Relaxed structures: Pnma GeSe(001) on Pn-3m SiC2N4(110)

3 cells of GeSe(001) on 2 of SiC2N4(110), with [010] along [1-11]; the film is strained by +1.3% and −0.6% in the plane and −0.7% along its normal. The learned potential PET-MAD placed the film on the substrate, for up to three pairs of terminations. DFT then relaxed up to 6 Å on each side of the interface, with the rest of the substrate held and the rest of the film rigid, and the same atoms of each slab alone.

The strained slab of Pnma GeSe(001) alone (60 Ge and 60 Se atoms), relaxed in r2SCAN+rVV10:
120
Lattice="6.6394 9.3895 0 -6.6394 9.3895 0 0 0 38.4" pbc="T T F"
Ge 0.093 1.08 7.73
Ge 2.305 4.21 7.729
Ge 4.519 7.34 7.731
Se -4.733 9.185 8.977
Se -2.522 12.315 8.976
Se -0.308 15.445 8.977
Se 0.401 3.21 9.114
Se 2.613 6.34 9.113
Se 4.827 9.471 9.113
Ge -1.699 4.696 9.516
Ge 0.514 7.825 9.517
Ge 2.728 10.956 9.516
Ge -3.934 10.966 10.666
Ge -1.722 14.096 10.665
Ge 0.493 17.227 10.666
Se -0.378 6.108 11.193
Se -4.114 6.402 11.232
Se 1.836 9.239 11.192
Se -1.904 9.528 11.231
Se 4.049 12.368 11.193
Se 0.309 12.658 11.233
Ge -0.517 1.511 11.796
Ge 1.696 4.641 11.796
Ge 3.909 7.77 11.796
Ge -2.792 7.811 12.931
Ge -0.581 10.939 12.93
Ge 1.633 14.072 12.928
Se 0.324 3.264 13.472
Se 2.538 6.394 13.473
Se 4.75 9.523 13.473
Se -4.814 9.24 13.572
Se -2.601 12.369 13.572
Se -0.388 15.499 13.572
Ge -1.707 4.702 14.048
Ge 0.506 7.831 14.048
Ge 2.719 10.961 14.048
Ge -3.919 10.961 15.269
Ge -1.706 14.091 15.269
Ge 0.507 17.22 15.269
Se -0.383 6.112 15.744
Se 1.83 9.242 15.744
Se 4.043 12.372 15.744
Se -4.1 6.39 15.845
Se -1.887 9.52 15.845
Se 0.326 12.65 15.845
Ge -0.573 1.532 16.318
Ge 1.64 4.662 16.318
Ge 3.853 7.792 16.318
Ge -2.782 7.801 17.538
Ge -0.569 10.931 17.538
Ge 1.644 14.061 17.538
Se 0.32 3.256 18.012
Se 2.534 6.386 18.012
Se 4.747 9.516 18.012
Se -4.814 9.24 18.113
Se -2.601 12.369 18.113
Se -0.388 15.499 18.113
Ge -1.707 4.702 18.589
Ge 0.506 7.831 18.589
Ge 2.719 10.961 18.589
Ge -3.919 10.961 19.81
Ge -1.706 14.091 19.81
Ge 0.507 17.22 19.81
Se -0.383 6.112 20.285
Se 1.83 9.242 20.285
Se 4.043 12.372 20.285
Se -4.1 6.39 20.386
Se -1.887 9.52 20.386
Se 0.326 12.65 20.386
Ge -0.573 1.532 20.859
Ge 1.64 4.662 20.859
Ge 3.853 7.792 20.859
Ge -2.782 7.801 22.079
Ge -0.569 10.931 22.079
Ge 1.644 14.061 22.079
Se 0.32 3.256 22.553
Se 2.534 6.386 22.553
Se 4.747 9.516 22.553
Se -4.814 9.24 22.654
Se -2.601 12.369 22.654
Se -0.388 15.499 22.654
Ge -1.707 4.702 23.13
Ge 0.506 7.831 23.13
Ge 2.719 10.961 23.13
Ge -3.919 10.961 24.351
Ge -1.706 14.091 24.351
Ge 0.507 17.22 24.351
Se -0.383 6.112 24.826
Se 1.83 9.242 24.826
Se 4.043 12.372 24.826
Se -4.1 6.39 24.927
Se -1.887 9.52 24.927
Se 0.326 12.65 24.927
Ge -0.582 1.554 25.48
Ge 1.631 4.684 25.48
Ge 3.844 7.814 25.48
Ge -2.732 7.771 26.601
Ge -0.519 10.901 26.601
Ge 1.695 14.031 26.601
Se 0.306 3.273 27.159
Se 2.52 6.403 27.159
Se -4.787 9.221 27.241
Se 4.733 9.533 27.159
Se -2.574 12.351 27.241
Se -0.36 15.481 27.241
Ge -1.719 4.704 27.78
Ge 0.494 7.834 27.78
Ge 2.707 10.963 27.78
Ge -3.923 10.959 28.9
Ge -1.71 14.089 28.9
Ge 0.503 17.219 28.9
Se -4.045 6.354 29.373
Se -1.832 9.484 29.373
Se 0.381 12.613 29.373
Se -0.299 6.051 29.452
Se 1.914 9.181 29.452
Se 4.127 12.31 29.452
Ge -2.108 7.33 30.722
Ge 0.105 10.46 30.722
Ge 2.318 13.59 30.722
